Relaxed surfaces of KCrO2 (R-3m)

Miller indices refer to the conventional cell with roughly a = 3.0 Å, c = 17.9 Å. A slab's termination, or an adsorbate's site, needn't be the most stable one. Unless it was free, the lattice is the bulk crystal's, which may come from another functional.

A (10-14) slab (12 Cr, 12 K and 24 O atoms), relaxed in r2SCAN:
48
Lattice="6.0762 0 0 0 6.9247 0 0 0 27.3946" pbc="T T F"
K 1.533 1.261 7.592
K 4.571 1.261 7.592
O 0.019 3.529 7.845
O 3.057 3.529 7.845
Cr 1.537 4.746 8.206
Cr 4.575 4.746 8.206
O 0.017 6.109 8.279
O 3.055 6.109 8.279
O 1.505 4.838 10.111
O 4.543 4.838 10.111
K 3.03 2.61 10.238
K 6.068 2.61 10.238
Cr 3.023 6.188 10.307
Cr 6.061 6.188 10.307
O 1.506 0.559 10.518
O 4.544 0.559 10.518
O 0.011 6.185 12.328
O 3.049 6.185 12.328
Cr 1.532 0.583 12.565
Cr 4.57 0.583 12.565
K 1.525 4.025 12.556
K 4.563 4.025 12.556
O 0.011 1.905 12.803
O 3.049 1.905 12.803
O 1.508 0.597 14.592
O 4.546 0.597 14.592
Cr 3.025 1.919 14.829
Cr 6.064 1.919 14.829
K 3.032 5.401 14.839
K 6.07 5.401 14.839
O 1.508 3.241 15.067
O 4.546 3.241 15.067
O 0.013 1.943 16.877
O 3.051 1.943 16.877
Cr 1.534 3.239 17.087
Cr 4.572 3.239 17.087
K 1.527 6.817 17.156
K 4.565 6.817 17.156
O 0.014 4.588 17.283
O 3.052 4.588 17.283
O 1.502 3.317 19.115
O 4.54 3.317 19.115
Cr 3.02 4.68 19.188
Cr 6.058 4.68 19.188
O 1.5 5.897 19.55
O 4.539 5.897 19.55
K 3.024 1.241 19.803
K 6.062 1.241 19.803

A (0001) slab (8 Cr, 8 K and 16 O atoms, net moment 0.5 μB), relaxed in r2SCAN:
32
Lattice="5.2805 0 0 0 6.0762 0 0 0 27.4728" pbc="T T F"
K 5.208 2.647 7.94
K 2.568 4.948 7.94
O 3.516 3.072 9.728
O 0.876 4.523 9.728
O 3.532 0.033 9.796
O 0.892 1.486 9.796
Cr 1.774 3.022 10.745
Cr 4.414 4.573 10.745
Cr 4.402 1.521 10.762
Cr 1.762 6.075 10.762
O 0.008 0.005 11.788
O 2.648 1.514 11.788
O 0.011 3.05 11.773
O 2.652 4.545 11.773
K 0.887 1.524 13.742
K 3.536 3.034 13.732
K 0.896 4.562 13.732
K 3.527 6.072 13.742
O 1.771 0.012 15.702
O 4.411 1.507 15.702
O 1.776 3.043 15.686
O 4.416 4.552 15.686
Cr 2.649 1.535 16.73
Cr 0.021 3.037 16.712
Cr 2.662 4.559 16.712
Cr 0.009 6.06 16.73
O 3.548 0.034 17.746
O 0.907 1.485 17.746
O 3.531 3.071 17.678
O 0.891 4.525 17.678
K 4.496 1.91 19.534
K 1.855 5.685 19.534

A (10-11) slab (16 Cr, 16 K and 32 O atoms), relaxed in r2SCAN:
64
Lattice="6.0762 0 0 0 12.0455 0 0 0 26.0047" pbc="T T F"
K 1.545 1.291 6.933
K 6.05 7.313 6.933
O 0.041 2.646 8.343
O 1.478 8.669 8.343
O 3.038 2.629 8.361
O 4.558 8.652 8.361
Cr 1.538 3.536 9.248
Cr 4.572 3.508 9.214
Cr 3.023 9.531 9.214
Cr 6.057 9.559 9.248
O 0.009 4.715 9.836
O 1.51 10.738 9.836
O 3.063 4.694 9.855
O 4.532 10.717 9.855
K 3.047 0.721 10.14
K 6.045 0.724 10.118
K 1.551 6.747 10.118
K 4.548 6.743 10.14
O 1.498 2.828 11.017
O 4.546 2.825 11.003
O 3.05 8.848 11.003
O 0.021 8.851 11.017
Cr 3.023 3.991 11.727
Cr 6.056 3.997 11.724
Cr 1.539 10.02 11.724
Cr 4.572 10.013 11.727
O 1.506 5.128 12.399
O 4.542 5.125 12.408
O 3.053 11.147 12.408
O 0.013 11.15 12.399
K 1.53 1.171 12.997
K 4.568 1.175 13.004
K 3.028 7.198 13.004
K 6.066 7.193 12.997
O 0.015 3.244 13.593
O 3.052 3.24 13.602
O 1.504 9.266 13.593
O 4.544 9.263 13.602
Cr 1.534 4.378 14.274
Cr 4.577 4.371 14.277
Cr 3.018 10.394 14.277
Cr 6.061 10.4 14.274
O 0.012 5.543 14.998
O 3.059 5.54 14.984
O 1.508 11.566 14.998
O 4.536 11.563 14.984
K 0.009 1.625 15.86
K 3.006 1.621 15.883
K 1.51 7.648 15.86
K 4.589 7.644 15.883
O 1.494 3.674 16.146
O 0.025 9.697 16.146
O 4.548 3.653 16.165
O 3.047 9.676 16.165
Cr 3.019 4.832 16.753
Cr 6.061 4.86 16.787
Cr 1.534 10.883 16.787
Cr 4.577 10.855 16.753
O 1.519 5.739 17.64
O 0 11.762 17.64
O 4.516 5.722 17.658
O 3.079 11.745 17.658
K 4.583 1.055 19.068
K 3.012 7.078 19.068
